Relaxed structures from a DFT study of a neutral In atom on Si's site in clean Si(001)-2×1, with its top layer of Sb

They can include metastable forms and reference structures, such as a clean host or a free molecule. Learned potentials proposed many of the starting structures, and made any amorphous part.

A slab (H32InSb16Si207, net moment 1 μB), relaxed in r2SCAN+rVV10 with the first 64 atoms held:
256
Lattice="15.3748 0 0 0 15.3748 0 0 0 32.5" pbc="T T F"
H 1.133 1.922 6
H 2.711 1.922 6
H 4.977 1.922 6
H 6.554 1.922 6
H 8.82 1.922 6
H 10.398 1.922 6
H 12.664 1.922 6
H 14.242 1.922 6
H 1.133 5.766 6
H 2.711 5.766 6
H 4.977 5.766 6
H 6.554 5.766 6
H 8.82 5.766 6
H 10.398 5.766 6
H 12.664 5.766 6
H 14.242 5.766 6
H 1.133 9.609 6
H 2.711 9.609 6
H 4.977 9.609 6
H 6.554 9.609 6
H 8.82 9.609 6
H 10.398 9.609 6
H 12.664 9.609 6
H 14.242 9.609 6
H 1.133 13.453 6
H 2.711 13.453 6
H 4.977 13.453 6
H 6.554 13.453 6
H 8.82 13.453 6
H 10.398 13.453 6
H 12.664 13.453 6
H 14.242 13.453 6
Si 0 1.922 6.968
Si 3.844 1.922 6.968
Si 7.687 1.922 6.968
Si 11.531 1.922 6.968
Si 0 5.766 6.968
Si 3.844 5.766 6.968
Si 7.687 5.766 6.968
Si 11.531 5.766 6.968
Si 0 9.609 6.968
Si 3.844 9.609 6.968
Si 7.687 9.609 6.968
Si 11.531 9.609 6.968
Si 0 13.453 6.968
Si 3.844 13.453 6.968
Si 7.687 13.453 6.968
Si 11.531 13.453 6.968
Si 0 0 8.327
Si 3.844 0 8.327
Si 7.687 0 8.327
Si 11.531 0 8.327
Si 0 3.844 8.327
Si 3.844 3.844 8.327
Si 7.687 3.844 8.327
Si 11.531 3.844 8.327
Si 0 7.687 8.327
Si 3.844 7.687 8.327
Si 7.687 7.687 8.327
Si 11.531 7.687 8.327
Si 0 11.531 8.327
Si 3.844 11.531 8.327
Si 7.687 11.531 8.327
Si 11.531 11.531 8.327
Si 1.923 0 9.682
Si 5.766 0 9.686
Si 9.609 0 9.682
Si 13.453 0 9.681
Si 1.922 3.843 9.682
Si 5.766 3.843 9.688
Si 9.609 3.843 9.682
Si 13.453 3.843 9.687
Si 1.922 7.687 9.682
Si 5.766 7.687 9.688
Si 9.609 7.687 9.682
Si 13.453 7.687 9.687
Si 1.922 11.532 9.682
Si 5.766 11.531 9.688
Si 9.609 11.532 9.682
Si 13.453 11.532 9.687
Si 1.923 1.921 11.039
Si 5.766 1.92 11.048
Si 9.608 1.921 11.039
Si 13.453 1.916 11.042
Si 1.922 5.765 11.038
Si 5.766 5.765 11.048
Si 9.609 5.765 11.038
Si 13.453 5.765 11.047
Si 1.922 9.61 11.038
Si 5.766 9.61 11.048
Si 9.609 9.61 11.038
Si 13.453 9.61 11.047
Si 1.923 13.454 11.039
Si 5.766 13.454 11.048
Si 9.608 13.454 11.039
Si 13.453 13.458 11.042
Si 0.003 1.915 12.397
Si 3.84 1.92 12.404
Si 7.691 1.92 12.404
Si 11.528 1.915 12.397
Si 0.005 5.764 12.401
Si 3.838 5.765 12.403
Si 7.693 5.765 12.403
Si 11.526 5.765 12.401
Si 0.005 9.61 12.401
Si 3.838 9.61 12.403
Si 7.693 9.61 12.403
Si 11.526 9.61 12.401
Si 0.003 13.459 12.397
Si 3.84 13.454 12.404
Si 7.692 13.454 12.404
Si 11.528 13.459 12.397
Si 0.011 0 13.766
Si 3.836 0 13.767
Si 7.695 0 13.767
Si 11.52 0 13.767
Si 0.002 3.836 13.751
Si 3.836 3.842 13.762
Si 7.695 3.842 13.762
Si 11.529 3.835 13.751
Si 0.008 7.687 13.759
Si 3.834 7.687 13.762
Si 7.697 7.687 13.762
Si 11.523 7.688 13.759
Si 0.002 11.54 13.751
Si 3.836 11.532 13.762
Si 7.695 11.532 13.762
Si 11.529 11.539 13.751
Si 1.926 0 15.149
Si 5.766 0 15.112
Si 9.606 0 15.149
Si 13.453 0 15.105
Si 1.912 3.832 15.124
Si 5.765 3.847 15.107
Si 9.619 3.831 15.124
Si 13.453 3.843 15.1
Si 1.919 7.688 15.138
Si 5.766 7.687 15.102
Si 9.612 7.687 15.138
Si 13.453 7.688 15.101
Si 1.912 11.544 15.124
Si 5.766 11.528 15.108
Si 9.619 11.543 15.125
Si 13.453 11.533 15.1
Si 1.927 1.925 16.514
Si 5.766 1.926 16.463
Si 9.605 1.924 16.514
Si 13.453 1.923 16.455
Si 1.909 5.748 16.484
Si 9.624 5.746 16.483
Si 5.766 5.77 16.46
Si 13.453 5.765 16.453
Si 1.908 9.628 16.484
Si 5.765 9.604 16.461
Si 9.622 9.627 16.485
Si 13.453 9.61 16.453
Si 5.766 13.449 16.463
Si 9.605 13.45 16.515
Si 1.927 13.451 16.515
Si 13.453 13.452 16.455
Si 11.559 1.925 17.841
Si 15.348 1.926 17.841
Si 3.846 5.761 17.813
Si 7.687 5.758 17.812
Si 11.56 5.767 17.838
Si 15.346 5.768 17.838
Si 3.845 9.617 17.813
Si 7.685 9.615 17.814
Si 11.56 9.607 17.838
Si 15.346 9.609 17.838
Si 11.559 13.45 17.841
Si 15.347 13.451 17.841
Si 3.878 1.929 17.857
Si 7.654 1.928 17.857
Si 3.878 13.447 17.857
Si 7.654 13.445 17.857
Si 3.771 7.689 19.127
Si 7.761 7.684 19.126
Si 3.89 0.001 19.216
Si 7.642 -0.001 19.215
Si 11.569 0 19.195
Si 15.338 0.001 19.195
Si 11.573 3.848 19.2
Si 15.334 3.849 19.2
Si 3.887 3.862 19.212
Si 7.646 3.86 19.212
Si 11.589 7.687 19.205
Si 15.317 7.689 19.204
Si 3.886 11.515 19.213
Si 7.644 11.513 19.214
Si 11.572 11.527 19.2
Si 15.333 11.528 19.2
Si 1.92 0.001 20.481
Si 9.611 0 20.481
Si 9.612 3.849 20.48
Si 1.92 3.851 20.48
Si 1.89 7.69 20.473
Si 9.642 7.687 20.473
Si 1.919 11.528 20.48
Si 9.611 11.525 20.48
Si 13.454 0.001 20.627
Si 13.453 3.847 20.642
Si 13.454 7.688 20.633
Si 13.452 11.53 20.641
Si 5.766 0.001 20.671
Si 5.766 3.854 20.667
In 5.766 7.692 20.684
Si 5.765 11.522 20.669
Si 1.919 1.927 21.803
Si 9.613 1.925 21.803
Si 1.931 5.769 21.812
Si 9.603 5.766 21.812
Si 1.929 9.61 21.813
Si 9.6 9.607 21.813
Si 9.612 13.449 21.803
Si 1.918 13.451 21.803
Si 13.454 1.915 22.023
Si 13.454 5.773 22.031
Si 13.452 9.603 22.031
Si 13.453 13.461 22.023
Si 5.767 1.927 22.072
Si 5.765 13.449 22.073
Si 5.769 5.625 22.249
Si 5.763 9.749 22.252
Si 0.101 1.919 23.254
Si 3.717 1.942 23.278
Si 7.816 1.94 23.279
Si 11.432 1.918 23.254
Si 3.698 5.737 23.339
Si 7.838 5.731 23.342
Si 0.106 5.767 23.26
Si 11.428 5.767 23.26
Si 0.104 9.611 23.26
Si 3.693 9.649 23.344
Si 7.834 9.644 23.343
Si 11.426 9.609 23.259
Si 3.716 13.439 23.28
Si 7.815 13.435 23.28
Si 0.1 13.458 23.254
Si 11.431 13.459 23.253
Sb 0.436 0.001 24.943
Sb 11.093 0.001 24.944
Sb 0.364 3.836 24.95
Sb 11.172 3.835 24.949
Sb 11.172 11.541 24.949
Sb 3.381 0.003 24.952
Sb 8.148 0.001 24.952
Sb 3.298 3.813 25.017
Sb 8.238 3.809 25.019
Sb 0.419 7.689 24.951
Sb 3.365 7.691 25.001
Sb 8.165 7.687 25.001
Sb 11.11 7.688 24.952
Sb 0.359 11.541 24.95
Sb 3.293 11.57 25.022
Sb 8.239 11.566 25.02

A slab (H32InSb16Si207, net moment 1 μB), relaxed in r2SCAN+rVV10 with the first 64 atoms held:
256
Lattice="15.3748 0 0 0 15.3748 0 0 0 32.5" pbc="T T F"
H 1.133 1.922 6
H 2.711 1.922 6
H 4.977 1.922 6
H 6.554 1.922 6
H 8.82 1.922 6
H 10.398 1.922 6
H 12.664 1.922 6
H 14.242 1.922 6
H 1.133 5.766 6
H 2.711 5.766 6
H 4.977 5.766 6
H 6.554 5.766 6
H 8.82 5.766 6
H 10.398 5.766 6
H 12.664 5.766 6
H 14.242 5.766 6
H 1.133 9.609 6
H 2.711 9.609 6
H 4.977 9.609 6
H 6.554 9.609 6
H 8.82 9.609 6
H 10.398 9.609 6
H 12.664 9.609 6
H 14.242 9.609 6
H 1.133 13.453 6
H 2.711 13.453 6
H 4.977 13.453 6
H 6.554 13.453 6
H 8.82 13.453 6
H 10.398 13.453 6
H 12.664 13.453 6
H 14.242 13.453 6
Si 0 1.922 6.968
Si 3.844 1.922 6.968
Si 7.687 1.922 6.968
Si 11.531 1.922 6.968
Si 0 5.766 6.968
Si 3.844 5.766 6.968
Si 7.687 5.766 6.968
Si 11.531 5.766 6.968
Si 0 9.609 6.968
Si 3.844 9.609 6.968
Si 7.687 9.609 6.968
Si 11.531 9.609 6.968
Si 0 13.453 6.968
Si 3.844 13.453 6.968
Si 7.687 13.453 6.968
Si 11.531 13.453 6.968
Si 0 0 8.327
Si 3.844 0 8.327
Si 7.687 0 8.327
Si 11.531 0 8.327
Si 0 3.844 8.327
Si 3.844 3.844 8.327
Si 7.687 3.844 8.327
Si 11.531 3.844 8.327
Si 0 7.687 8.327
Si 3.844 7.687 8.327
Si 7.687 7.687 8.327
Si 11.531 7.687 8.327
Si 0 11.531 8.327
Si 3.844 11.531 8.327
Si 7.687 11.531 8.327
Si 11.531 11.531 8.327
Si 1.921 -0.001 9.676
Si 5.766 0 9.688
Si 9.609 0 9.681
Si 13.452 0 9.688
Si 1.922 3.844 9.681
Si 5.766 3.844 9.688
Si 9.609 3.844 9.682
Si 13.453 3.844 9.688
Si 1.922 7.688 9.681
Si 5.766 7.688 9.688
Si 9.609 7.688 9.682
Si 13.453 7.688 9.688
Si 1.922 11.53 9.681
Si 5.766 11.531 9.688
Si 9.609 11.531 9.682
Si 13.453 11.531 9.688
Si 1.921 1.919 11.03
Si 5.768 1.922 11.049
Si 9.61 1.921 11.037
Si 13.452 1.922 11.049
Si 1.922 5.767 11.037
Si 5.767 5.766 11.05
Si 9.61 5.766 11.039
Si 13.452 5.766 11.05
Si 1.922 9.608 11.037
Si 5.767 9.609 11.05
Si 9.609 9.609 11.039
Si 13.452 9.61 11.05
Si 1.922 13.455 11.031
Si 5.768 13.453 11.049
Si 9.61 13.453 11.037
Si 13.452 13.453 11.049
Si 0.009 1.918 12.396
Si 3.834 1.917 12.394
Si 7.697 1.922 12.403
Si 11.523 1.923 12.404
Si 0.006 5.767 12.403
Si 3.836 5.766 12.402
Si 7.694 5.766 12.405
Si 11.525 5.767 12.405
Si 0.007 9.609 12.402
Si 3.837 9.609 12.402
Si 7.695 9.609 12.405
Si 11.525 9.609 12.405
Si 0.008 13.456 12.397
Si 3.835 13.457 12.395
Si 7.697 13.452 12.404
Si 11.523 13.452 12.404
Si 3.826 3.837 13.749
Si 0.012 0 13.759
Si 3.835 0 13.759
Si 7.7 0 13.762
Si 11.522 0 13.762
Si 0.017 3.839 13.753
Si 7.7 3.844 13.764
Si 11.52 3.844 13.764
Si 0.01 7.688 13.764
Si 3.834 7.688 13.763
Si 7.698 7.688 13.766
Si 11.521 7.688 13.766
Si 0.016 11.536 13.755
Si 3.828 11.537 13.752
Si 7.7 11.531 13.765
Si 11.519 11.531 13.765
Si 1.924 0.001 15.14
Si 5.767 0 15.098
Si 9.611 0 15.145
Si 13.455 0 15.098
Si 1.922 3.842 15.14
Si 5.755 3.832 15.083
Si 13.461 3.834 15.088
Si 1.922 7.689 15.145
Si 5.765 7.688 15.104
Si 9.61 7.688 15.148
Si 13.452 7.688 15.107
Si 1.923 11.535 15.14
Si 5.758 11.542 15.086
Si 13.46 11.54 15.091
Si 9.61 3.851 15.152
Si 9.61 11.524 15.153
Si 5.766 1.92 16.448
Si 13.458 1.92 16.449
Si 5.751 5.746 16.43
Si 13.467 5.75 16.437
Si 5.755 9.627 16.435
Si 13.464 9.624 16.442
Si 5.766 13.454 16.449
Si 1.925 1.921 16.509
Si 9.612 1.923 16.513
Si 1.923 5.764 16.509
Si 9.608 5.775 16.525
Si 1.923 9.614 16.509
Si 9.609 9.6 16.527
Si 1.925 13.456 16.509
Si 9.612 13.452 16.514
Si 13.458 13.455 16.45
Si 3.877 1.922 17.839
Si 7.657 1.922 17.839
Si 11.568 1.92 17.839
Si 15.348 1.922 17.84
Si 3.875 5.766 17.839
Si 7.629 5.755 17.824
Si 11.582 5.757 17.834
Si 15.347 5.767 17.842
Si 3.875 9.614 17.84
Si 7.634 9.617 17.832
Si 11.579 9.617 17.841
Si 15.347 9.614 17.843
Si 3.877 13.456 17.84
Si 7.657 13.452 17.841
Si 11.568 13.453 17.841
Si 15.348 13.456 17.84
Si 7.482 7.68 19.132
Si 11.751 7.682 19.145
Si 3.891 0.002 19.201
Si 7.646 0 19.2
Si 11.581 0 19.202
Si 15.335 0.001 19.202
Si 3.889 3.844 19.197
Si 7.642 3.843 19.199
Si 11.586 3.839 19.202
Si 15.338 3.843 19.198
Si 3.864 7.691 19.199
Si 15.36 7.691 19.202
Si 3.89 11.536 19.199
Si 7.645 11.532 19.205
Si 11.582 11.536 19.208
Si 15.337 11.536 19.201
Si 1.926 0.002 20.472
Si 9.613 0.003 20.47
Si 1.927 3.844 20.47
Si 9.613 3.784 20.464
Si 1.926 7.69 20.472
In 9.601 7.705 20.475
Si 1.927 11.535 20.471
Si 9.613 11.601 20.476
Si 5.769 0.002 20.648
Si 13.458 0.002 20.65
Si 5.765 3.842 20.643
Si 13.463 3.842 20.646
Si 5.711 7.693 20.649
Si 5.767 11.539 20.647
Si 13.462 11.539 20.649
Si 13.519 7.693 20.662
Si 1.927 1.924 21.798
Si 9.615 1.894 21.804
Si 1.93 5.767 21.795
Si 1.931 9.613 21.796
Si 1.927 13.456 21.799
Si 9.614 13.491 21.812
Si 9.63 5.6 21.87
Si 9.631 9.779 21.879
Si 5.768 1.925 22.042
Si 13.46 1.924 22.044
Si 5.767 5.764 22.035
Si 13.47 5.76 22.044
Si 5.773 9.621 22.042
Si 5.77 13.458 22.046
Si 13.458 13.458 22.048
Si 13.464 9.624 22.05
Si 0.12 1.924 23.263
Si 3.734 1.924 23.261
Si 7.802 1.93 23.264
Si 11.426 1.931 23.266
Si 7.792 5.749 23.274
Si 11.449 5.743 23.289
Si 0.127 5.764 23.263
Si 3.737 5.764 23.26
Si 0.126 9.618 23.263
Si 3.739 9.617 23.259
Si 7.798 9.659 23.289
Si 11.446 9.666 23.304
Si 0.12 13.456 23.264
Si 3.735 13.457 23.262
Si 7.803 13.462 23.274
Si 11.425 13.461 23.275
Sb 0.453 0.003 24.947
Sb 3.401 0.003 24.946
Sb 0.458 3.844 24.949
Sb 3.404 3.845 24.946
Sb 0.459 7.691 24.941
Sb 3.406 7.691 24.939
Sb 8.147 7.697 24.922
Sb 11.087 7.697 24.93
Sb 0.458 11.536 24.949
Sb 3.404 11.536 24.947
Sb 8.135 0.013 24.956
Sb 11.092 0.013 24.954
Sb 8.131 3.828 24.975
Sb 11.098 3.821 24.987
Sb 8.133 11.574 24.999
Sb 11.098 11.581 25.01

A slab (H32InSb16Si207, net moment 1 μB), relaxed in r2SCAN+rVV10 with the first 64 atoms held:
256
Lattice="15.3748 0 0 0 15.3748 0 0 0 32.5" pbc="T T F"
H 1.133 1.922 6
H 2.711 1.922 6
H 4.977 1.922 6
H 6.554 1.922 6
H 8.82 1.922 6
H 10.398 1.922 6
H 12.664 1.922 6
H 14.242 1.922 6
H 1.133 5.766 6
H 2.711 5.766 6
H 4.977 5.766 6
H 6.554 5.766 6
H 8.82 5.766 6
H 10.398 5.766 6
H 12.664 5.766 6
H 14.242 5.766 6
H 1.133 9.609 6
H 2.711 9.609 6
H 4.977 9.609 6
H 6.554 9.609 6
H 8.82 9.609 6
H 10.398 9.609 6
H 12.664 9.609 6
H 14.242 9.609 6
H 1.133 13.453 6
H 2.711 13.453 6
H 4.977 13.453 6
H 6.554 13.453 6
H 8.82 13.453 6
H 10.398 13.453 6
H 12.664 13.453 6
H 14.242 13.453 6
Si 0 1.922 6.968
Si 3.844 1.922 6.968
Si 7.687 1.922 6.968
Si 11.531 1.922 6.968
Si 0 5.766 6.968
Si 3.844 5.766 6.968
Si 7.687 5.766 6.968
Si 11.531 5.766 6.968
Si 0 9.609 6.968
Si 3.844 9.609 6.968
Si 7.687 9.609 6.968
Si 11.531 9.609 6.968
Si 0 13.453 6.968
Si 3.844 13.453 6.968
Si 7.687 13.453 6.968
Si 11.531 13.453 6.968
Si 0 0 8.327
Si 3.844 0 8.327
Si 7.687 0 8.327
Si 11.531 0 8.327
Si 0 3.844 8.327
Si 3.844 3.844 8.327
Si 7.687 3.844 8.327
Si 11.531 3.844 8.327
Si 0 7.687 8.327
Si 3.844 7.687 8.327
Si 7.687 7.687 8.327
Si 11.531 7.687 8.327
Si 0 11.531 8.327
Si 3.844 11.531 8.327
Si 7.687 11.531 8.327
Si 11.531 11.531 8.327
Si 5.765 -0.001 9.688
Si 9.608 -0.001 9.682
Si 1.922 3.843 9.683
Si 5.765 3.843 9.688
Si 9.609 3.843 9.683
Si 13.455 3.843 9.688
Si 1.922 7.687 9.683
Si 5.765 7.688 9.688
Si 9.609 7.688 9.683
Si 13.455 7.688 9.687
Si 1.921 11.534 9.68
Si 5.765 11.532 9.688
Si 9.608 11.532 9.682
Si 13.456 11.537 9.683
Si 1.921 15.371 9.68
Si 13.456 15.369 9.683
Si 1.915 1.918 11.034
Si 5.765 1.92 11.049
Si 9.608 1.92 11.038
Si 13.461 1.914 11.038
Si 1.921 5.766 11.042
Si 5.766 5.765 11.049
Si 9.611 5.765 11.039
Si 13.454 5.766 11.049
Si 1.915 9.613 11.034
Si 5.765 9.61 11.049
Si 9.608 9.611 11.038
Si 13.46 9.618 11.038
Si 1.917 13.453 11.041
Si 9.604 13.453 11.041
Si 5.762 13.453 11.051
Si 13.448 13.453 11.052
Si 0.006 1.919 12.405
Si 3.83 1.91 12.394
Si 7.691 1.921 12.406
Si 11.537 1.907 12.384
Si 0.007 5.765 12.409
Si 3.841 5.765 12.41
Si 7.693 5.765 12.404
Si 11.528 5.766 12.403
Si 0.006 9.612 12.405
Si 3.831 9.62 12.396
Si 7.691 9.609 12.406
Si 11.537 9.624 12.384
Si 0.001 13.453 12.406
Si 3.832 13.453 12.405
Si 7.688 13.452 12.407
Si 11.519 13.453 12.407
Si 11.537 3.821 13.735
Si 11.537 7.711 13.734
Si 0.002 -0.001 13.767
Si 7.689 0 13.768
Si 11.513 0.001 13.765
Si 0.008 3.841 13.766
Si 3.817 3.829 13.752
Si 7.702 3.845 13.765
Si 0.008 7.69 13.766
Si 3.818 7.7 13.753
Si 7.702 7.685 13.765
Si 0.001 11.532 13.767
Si 3.825 11.533 13.766
Si 7.689 11.53 13.768
Si 11.513 11.531 13.765
Si 3.825 15.372 13.766
Si 9.6 0.003 15.149
Si 13.443 -0.001 15.106
Si 5.757 3.818 15.092
Si 9.641 3.827 15.113
Si 13.451 3.841 15.104
Si 5.76 7.708 15.095
Si 9.642 7.706 15.112
Si 13.451 7.69 15.103
Si 1.912 11.532 15.148
Si 5.755 11.531 15.108
Si 9.6 11.528 15.149
Si 13.443 11.532 15.106
Si 1.912 15.373 15.148
Si 5.755 15.372 15.107
Si 1.92 3.841 15.154
Si 1.92 7.689 15.153
Si 5.588 5.761 16.357
Si 9.72 5.767 16.403
Si 1.909 1.918 16.52
Si 5.751 1.912 16.469
Si 9.593 1.926 16.518
Si 13.44 1.921 16.458
Si 1.895 5.765 16.522
Si 13.465 5.766 16.455
Si 1.909 9.613 16.52
Si 5.752 9.617 16.47
Si 9.593 9.605 16.518
Si 13.44 9.61 16.458
Si 1.91 13.453 16.519
Si 5.752 13.452 16.462
Si 9.595 13.453 16.515
Si 13.44 13.453 16.459
Si 11.545 1.919 17.844
Si 15.329 1.92 17.848
Si 11.58 5.766 17.828
Si 11.546 9.612 17.844
Si 15.329 9.61 17.848
Si 11.546 13.453 17.846
Si 15.33 13.452 17.848
Si 3.858 1.917 17.854
Si 7.643 1.873 17.863
Si 3.834 5.764 17.871
In 7.68 5.767 17.881
Si 15.334 5.765 17.854
Si 3.858 9.612 17.854
Si 7.644 9.658 17.864
Si 3.861 13.452 17.852
Si 7.642 13.453 17.85
Si 11.553 -0.001 19.205
Si 15.314 -0.001 19.209
Si 3.866 3.832 19.222
Si 11.539 3.846 19.195
Si 15.308 3.84 19.21
Si 3.868 7.698 19.221
Si 11.541 7.686 19.196
Si 15.309 7.69 19.21
Si 3.869 11.534 19.217
Si 11.554 11.532 19.206
Si 15.314 11.531 19.209
Si 7.623 11.56 19.216
Si 7.622 15.345 19.216
Si 3.868 15.371 19.217
Si 7.579 3.692 19.303
Si 7.585 7.839 19.304
Si 1.897 3.838 20.486
Si 9.586 3.824 20.492
Si 1.898 7.691 20.485
Si 9.589 7.711 20.495
Si 1.902 11.532 20.485
Si 9.592 11.534 20.484
Si 1.901 15.372 20.485
Si 9.591 15.372 20.484
Si 13.43 -0.001 20.649
Si 13.42 3.842 20.644
Si 13.421 7.689 20.645
Si 13.431 11.53 20.649
Si 5.717 3.803 20.71
Si 5.72 7.727 20.708
Si 5.743 11.534 20.669
Si 5.742 15.371 20.669
Si 1.898 1.916 21.817
Si 9.598 1.909 21.826
Si 1.897 5.765 21.807
Si 9.568 5.767 21.792
Si 1.9 9.613 21.816
Si 9.602 9.624 21.829
Si 1.897 13.452 21.815
Si 9.591 13.453 21.814
Si 13.425 1.922 22.043
Si 13.421 5.765 22.036
Si 13.426 9.609 22.044
Si 13.426 13.452 22.042
Si 5.715 1.895 22.102
Si 5.739 5.766 22.058
Si 5.717 9.635 22.101
Si 5.734 13.452 22.069
Si 0.08 1.92 23.266
Si 3.683 1.899 23.311
Si 7.777 1.916 23.279
Si 11.406 1.911 23.285
Si 0.08 5.765 23.26
Si 3.701 5.764 23.276
Si 7.775 5.766 23.273
Si 11.384 5.765 23.252
Si 0.082 9.61 23.266
Si 3.685 9.629 23.31
Si 7.779 9.615 23.279
Si 11.408 9.623 23.288
Si 0.078 13.452 23.265
Si 3.694 13.452 23.293
Si 7.781 13.453 23.277
Si 11.401 13.452 23.275
Sb 0.404 3.844 24.948
Sb 11.064 3.849 24.947
Sb 0.405 7.685 24.948
Sb 11.065 7.682 24.947
Sb 3.352 3.847 24.965
Sb 8.117 3.843 24.957
Sb 3.353 7.683 24.965
Sb 8.118 7.688 24.957
Sb 0.381 11.533 24.954
Sb 3.326 11.543 24.989
Sb 8.125 11.535 24.966
Sb 11.077 11.542 24.974
Sb 0.38 15.371 24.954
Sb 3.325 15.36 24.989
Sb 8.125 15.371 24.965
Sb 11.076 15.365 24.97
